Relaxed structures from a DFT study of SiCl4 adsorbed on bare TaC(100)

They can include metastable forms and reference structures, such as a clean host or a free molecule. Learned potentials proposed many of the starting structures, and made any amorphous part.

A slab (C52Cl4SiTa52), relaxed in r2SCAN+rVV10 with the first 52 atoms held:
109
Lattice="11.3545 0 0 0 11.3545 0 0 0 28" pbc="T T F"
C 0 0 5
Ta 2.184 0.437 5
C 4.367 0.873 5
Ta 6.551 1.31 5
C 8.734 1.747 5
Ta 10.918 2.184 5
C 1.747 2.62 5
Ta 3.93 3.057 5
C 6.114 3.494 5
Ta 8.298 3.93 5
C 10.481 4.367 5
Ta 1.31 4.804 5
C 3.494 5.241 5
Ta 5.677 5.677 5
C 7.861 6.114 5
Ta 10.044 6.551 5
C 0.873 6.987 5
Ta 3.057 7.424 5
C 5.241 7.861 5
Ta 7.424 8.298 5
C 9.608 8.734 5
Ta 0.437 9.171 5
C 2.62 9.608 5
Ta 4.804 10.044 5
C 6.987 10.481 5
Ta 9.171 10.918 5
Ta 0 0 7.227
C 2.184 0.437 7.227
Ta 4.367 0.873 7.227
C 6.551 1.31 7.227
Ta 8.734 1.747 7.227
C 10.918 2.184 7.227
Ta 1.747 2.62 7.227
C 3.93 3.057 7.227
Ta 6.114 3.494 7.227
C 8.298 3.93 7.227
Ta 10.481 4.367 7.227
C 1.31 4.804 7.227
Ta 3.494 5.241 7.227
C 5.677 5.677 7.227
Ta 7.861 6.114 7.227
C 10.044 6.551 7.227
Ta 0.873 6.987 7.227
C 3.057 7.424 7.227
Ta 5.241 7.861 7.227
C 7.424 8.298 7.227
Ta 9.608 8.734 7.227
C 0.437 9.171 7.227
Ta 2.62 9.608 7.227
C 4.804 10.044 7.227
Ta 6.987 10.481 7.227
C 9.171 10.918 7.227
Ta 2.158 0.387 9.409
Ta 6.559 1.316 9.376
Ta 10.927 2.147 9.414
Ta 3.937 3.049 9.376
Ta 8.291 3.938 9.376
Ta 1.301 4.841 9.414
Ta 5.669 5.671 9.376
Ta 10.069 6.6 9.409
Ta 3.007 7.449 9.409
Ta 7.461 8.306 9.414
Ta 4.767 10.035 9.414
Ta 9.22 10.893 9.409
C 4.362 0.869 9.469
C 8.739 1.742 9.469
C 1.748 2.621 9.467
C 6.114 3.494 9.468
C 10.48 4.367 9.467
C 3.489 5.246 9.469
C 7.866 6.119 9.469
C 0.866 7.002 9.456
C 5.241 7.859 9.467
C 9.622 8.742 9.456
Ta 0.436 9.171 9.549
C 2.606 9.6 9.456
C 6.987 10.482 9.467
C 0.007 11.34 9.456
Ta 4.372 0.897 11.529
Ta 8.711 1.751 11.529
Ta 1.763 2.654 11.529
Ta 6.114 3.494 11.53
Ta 10.465 4.334 11.53
Ta 3.517 5.236 11.529
Ta 7.857 6.09 11.529
Ta 5.274 7.845 11.529
Ta 6.954 10.497 11.529
Ta 11.348 0.099 11.616
Ta 0.88 6.889 11.616
Ta 9.509 8.728 11.616
Ta 2.719 9.614 11.615
C 2.2 0.451 11.667
C 6.553 1.316 11.707
C 10.913 2.205 11.726
C 3.936 3.055 11.706
C 8.292 3.932 11.707
C 1.315 4.782 11.726
C 5.676 5.671 11.707
C 10.028 6.537 11.667
C 3.071 7.408 11.667
C 7.403 8.292 11.726
C 4.825 10.049 11.726
C 9.157 10.934 11.667
C 0.437 9.171 11.932
Si 0.437 9.174 13.748
Cl 0.007 0.001 14.229
Cl 0.867 6.989 14.228
Cl 9.607 8.742 14.228
Cl 2.621 9.602 14.228

A slab (C52Cl4SiTa52), relaxed in r2SCAN+rVV10 with the first 52 atoms held:
109
Lattice="11.3545 0 0 0 11.3545 0 0 0 28" pbc="T T F"
C 0 0 5
Ta 2.184 0.437 5
C 4.367 0.873 5
Ta 6.551 1.31 5
C 8.734 1.747 5
Ta 10.918 2.184 5
C 1.747 2.62 5
Ta 3.93 3.057 5
C 6.114 3.494 5
Ta 8.298 3.93 5
C 10.481 4.367 5
Ta 1.31 4.804 5
C 3.494 5.241 5
Ta 5.677 5.677 5
C 7.861 6.114 5
Ta 10.044 6.551 5
C 0.873 6.987 5
Ta 3.057 7.424 5
C 5.241 7.861 5
Ta 7.424 8.298 5
C 9.608 8.734 5
Ta 0.437 9.171 5
C 2.62 9.608 5
Ta 4.804 10.044 5
C 6.987 10.481 5
Ta 9.171 10.918 5
Ta 0 0 7.227
C 2.184 0.437 7.227
Ta 4.367 0.873 7.227
C 6.551 1.31 7.227
Ta 8.734 1.747 7.227
C 10.918 2.184 7.227
Ta 1.747 2.62 7.227
C 3.93 3.057 7.227
Ta 6.114 3.494 7.227
C 8.298 3.93 7.227
Ta 10.481 4.367 7.227
C 1.31 4.804 7.227
Ta 3.494 5.241 7.227
C 5.677 5.677 7.227
Ta 7.861 6.114 7.227
C 10.044 6.551 7.227
Ta 0.873 6.987 7.227
C 3.057 7.424 7.227
Ta 5.241 7.861 7.227
C 7.424 8.298 7.227
Ta 9.608 8.734 7.227
C 0.437 9.171 7.227
Ta 2.62 9.608 7.227
C 4.804 10.044 7.227
Ta 6.987 10.481 7.227
C 9.171 10.918 7.227
Ta 2.183 0.435 9.382
Ta 6.572 1.353 9.41
Ta 10.876 2.208 9.415
Ta 3.961 3.063 9.399
Ta 1.286 4.8 9.401
Ta 5.715 5.655 9.414
Ta 10.024 6.506 9.412
Ta 3.056 7.425 9.386
Ta 7.429 8.27 9.393
Ta 0.448 9.159 9.383
Ta 4.792 10.056 9.386
Ta 9.167 10.946 9.391
C 0 0.003 9.471
C 4.375 0.882 9.48
C 8.73 1.755 9.454
C 1.746 2.622 9.477
C 6.124 3.5 9.496
Ta 8.292 3.93 9.463
C 10.472 4.361 9.476
C 3.496 5.238 9.481
C 7.863 6.106 9.454
C 0.866 6.979 9.477
C 5.239 7.859 9.467
C 9.61 8.733 9.469
C 2.62 9.608 9.472
C 6.984 10.482 9.464
Ta 4.373 0.878 11.544
Ta 1.75 2.618 11.536
Ta 3.494 5.239 11.544
Ta 0.871 6.985 11.54
Ta 5.218 7.87 11.526
Ta 9.62 8.755 11.526
Ta 2.62 9.608 11.536
Ta 6.973 10.46 11.521
Ta 0.019 11.346 11.53
Ta 8.75 1.665 11.624
Ta 7.853 6.198 11.624
C 2.183 0.436 11.712
C 6.536 1.304 11.668
C 10.93 2.166 11.688
C 3.934 3.06 11.722
Ta 6.143 3.507 11.677
C 8.314 3.934 11.653
Ta 10.465 4.357 11.656
C 1.314 4.802 11.717
C 5.661 5.684 11.673
C 10.05 6.565 11.684
C 3.058 7.425 11.714
C 7.417 8.321 11.682
C 0.44 9.168 11.711
C 4.801 10.049 11.712
C 9.176 10.894 11.684
Cl 8.506 1.546 14.143
Cl 7.578 6.212 14.144
Si 7.65 3.804 14.157
Cl 9.965 4.262 14.216
Cl 7.294 3.731 16.212

A slab (C52Cl4SiTa52), relaxed in rev-vdW-DF2 with the first 52 atoms held:
109
Lattice="11.3795 0 0 0 11.3795 0 0 0 28.0616" pbc="T T F"
C 0 0 5.011
Ta 2.189 0.438 5.011
C 4.377 0.875 5.011
Ta 6.565 1.313 5.011
C 8.753 1.751 5.011
Ta 10.942 2.189 5.011
C 1.751 2.626 5.011
Ta 3.939 3.064 5.011
C 6.128 3.502 5.011
Ta 8.316 3.939 5.011
C 10.504 4.377 5.011
Ta 1.313 4.815 5.011
C 3.502 5.253 5.011
Ta 5.69 5.69 5.011
C 7.878 6.128 5.011
Ta 10.066 6.565 5.011
C 0.875 7.002 5.011
Ta 3.064 7.44 5.011
C 5.253 7.878 5.011
Ta 7.44 8.316 5.011
C 9.629 8.753 5.011
Ta 0.438 9.191 5.011
C 2.626 9.629 5.011
Ta 4.815 10.066 5.011
C 7.002 10.504 5.011
Ta 9.191 10.942 5.011
Ta 0 0 7.243
C 2.189 0.438 7.243
Ta 4.377 0.875 7.243
C 6.565 1.313 7.243
Ta 8.753 1.751 7.243
C 10.942 2.189 7.243
Ta 1.751 2.626 7.243
C 3.939 3.064 7.243
Ta 6.128 3.502 7.243
C 8.316 3.939 7.243
Ta 10.504 4.377 7.243
C 1.313 4.815 7.243
Ta 3.502 5.253 7.243
C 5.69 5.69 7.243
Ta 7.878 6.128 7.243
C 10.066 6.565 7.243
Ta 0.875 7.002 7.243
C 3.064 7.44 7.243
Ta 5.253 7.878 7.243
C 7.44 8.316 7.243
Ta 9.629 8.753 7.243
C 0.438 9.191 7.243
Ta 2.626 9.629 7.243
C 4.815 10.066 7.243
Ta 7.002 10.504 7.243
C 9.191 10.942 7.243
Ta 2.158 0.383 9.429
Ta 6.573 1.322 9.403
Ta 10.95 2.151 9.424
Ta 3.948 3.055 9.403
Ta 8.307 3.947 9.403
Ta 1.306 4.852 9.424
Ta 5.681 5.681 9.403
Ta 10.097 6.62 9.429
Ta 3.009 7.47 9.429
Ta 7.478 8.323 9.424
Ta 4.777 10.059 9.424
Ta 9.246 10.912 9.429
C 4.369 0.87 9.49
C 8.758 1.743 9.49
C 1.752 2.626 9.489
C 6.127 3.501 9.49
C 10.503 4.377 9.489
C 3.496 5.26 9.49
C 7.886 6.132 9.49
C 0.869 7.017 9.491
C 5.252 7.877 9.489
C 9.643 8.76 9.491
C 2.611 9.622 9.491
C 7.003 10.505 9.489
C 0.006 11.365 9.491
Ta 0.438 9.191 9.621
Ta 4.383 0.892 11.556
Ta 8.737 1.757 11.556
Ta 1.762 2.65 11.554
Ta 6.127 3.501 11.561
Ta 10.493 4.353 11.554
Ta 3.518 5.246 11.556
Ta 7.872 6.111 11.556
Ta 5.276 7.867 11.554
Ta 6.979 10.515 11.554
Ta 11.376 0.058 11.7
C 2.207 0.457 11.684
C 6.566 1.317 11.728
C 10.937 2.216 11.707
C 3.943 3.062 11.728
C 8.312 3.94 11.728
C 1.317 4.786 11.708
C 5.689 5.686 11.728
C 10.048 6.545 11.684
Ta 0.878 6.944 11.7
C 3.083 7.422 11.684
C 7.412 8.311 11.708
Ta 9.57 8.75 11.7
Ta 2.684 9.632 11.7
C 4.842 10.071 11.708
C 9.171 10.96 11.684
C 0.438 9.191 12.061
Si 0.439 9.191 14.043
Cl 11.331 0.252 14.196
Cl 0.924 6.752 14.197
Cl 9.377 8.704 14.196
Cl 2.877 9.676 14.197

A slab (C52Cl4SiTa52), relaxed in vdW-DF2 with the first 52 atoms held:
109
Lattice="11.6168 0 0 0 11.6168 0 0 0 28.6468" pbc="T T F"
C 0 0 5.116
Ta 2.235 0.447 5.116
C 4.468 0.893 5.116
Ta 6.702 1.34 5.116
C 8.936 1.787 5.116
Ta 11.17 2.235 5.116
C 1.787 2.68 5.116
Ta 4.021 3.128 5.116
C 6.255 3.575 5.116
Ta 8.49 4.021 5.116
C 10.723 4.468 5.116
Ta 1.34 4.915 5.116
C 3.575 5.362 5.116
Ta 5.808 5.808 5.116
C 8.043 6.255 5.116
Ta 10.276 6.702 5.116
C 0.893 7.148 5.116
Ta 3.128 7.596 5.116
C 5.362 8.043 5.116
Ta 7.596 8.49 5.116
C 9.83 8.936 5.116
Ta 0.447 9.383 5.116
C 2.68 9.83 5.116
Ta 4.915 10.276 5.116
C 7.148 10.723 5.116
Ta 9.383 11.17 5.116
Ta 0 0 7.394
C 2.235 0.447 7.394
Ta 4.468 0.893 7.394
C 6.702 1.34 7.394
Ta 8.936 1.787 7.394
C 11.17 2.235 7.394
Ta 1.787 2.68 7.394
C 4.021 3.128 7.394
Ta 6.255 3.575 7.394
C 8.49 4.021 7.394
Ta 10.723 4.468 7.394
C 1.34 4.915 7.394
Ta 3.575 5.362 7.394
C 5.808 5.808 7.394
Ta 8.043 6.255 7.394
C 10.276 6.702 7.394
Ta 0.893 7.148 7.394
C 3.128 7.596 7.394
Ta 5.362 8.043 7.394
C 7.596 8.49 7.394
Ta 9.83 8.936 7.394
C 0.447 9.383 7.394
Ta 2.68 9.83 7.394
C 4.915 10.276 7.394
Ta 7.148 10.723 7.394
C 9.383 11.17 7.394
Ta 2.183 0.36 9.635
Ta 6.715 1.357 9.585
Ta 11.18 2.185 9.614
Ta 4.038 3.115 9.585
Ta 8.473 4.034 9.585
Ta 1.331 4.964 9.614
Ta 5.795 5.792 9.585
Ta 10.328 6.789 9.635
Ta 3.041 7.646 9.634
Ta 7.645 8.499 9.614
Ta 4.866 10.267 9.614
Ta 9.469 11.119 9.634
C 4.456 0.887 9.705
C 8.943 1.776 9.705
C 1.79 2.682 9.7
C 6.255 3.574 9.708
C 10.721 4.467 9.7
C 3.568 5.373 9.704
C 8.054 6.262 9.705
C 0.885 7.173 9.719
C 5.363 8.04 9.7
C 9.854 8.945 9.718
C 2.656 9.821 9.719
C 7.147 10.726 9.7
C 0.009 11.592 9.718
Ta 0.447 9.383 9.973
Ta 4.468 0.917 11.798
Ta 8.913 1.788 11.798
Ta 1.805 2.717 11.792
Ta 6.255 3.574 11.808
Ta 10.705 4.432 11.792
Ta 3.598 5.361 11.797
Ta 8.042 6.232 11.798
Ta 5.398 8.024 11.792
Ta 7.112 10.741 11.792
C 2.255 0.471 11.933
C 11.165 2.268 11.934
C 1.346 4.881 11.934
C 10.255 6.678 11.933
C 3.152 7.574 11.932
C 7.562 8.484 11.934
C 4.948 10.282 11.934
C 9.358 11.192 11.932
Ta 0.005 0.07 12.002
C 6.702 1.344 11.966
C 4.024 3.127 11.967
C 8.486 4.022 11.967
C 5.808 5.805 11.966
Ta 0.888 7.079 12.002
Ta 9.76 8.942 12.002
Ta 2.751 9.824 12.002
C 0.447 9.383 12.409
Si 0.446 9.383 14.438
Cl 11.554 0.357 14.534
Cl 0.956 6.791 14.534
Cl 9.472 8.876 14.534
Cl 3.039 9.89 14.534
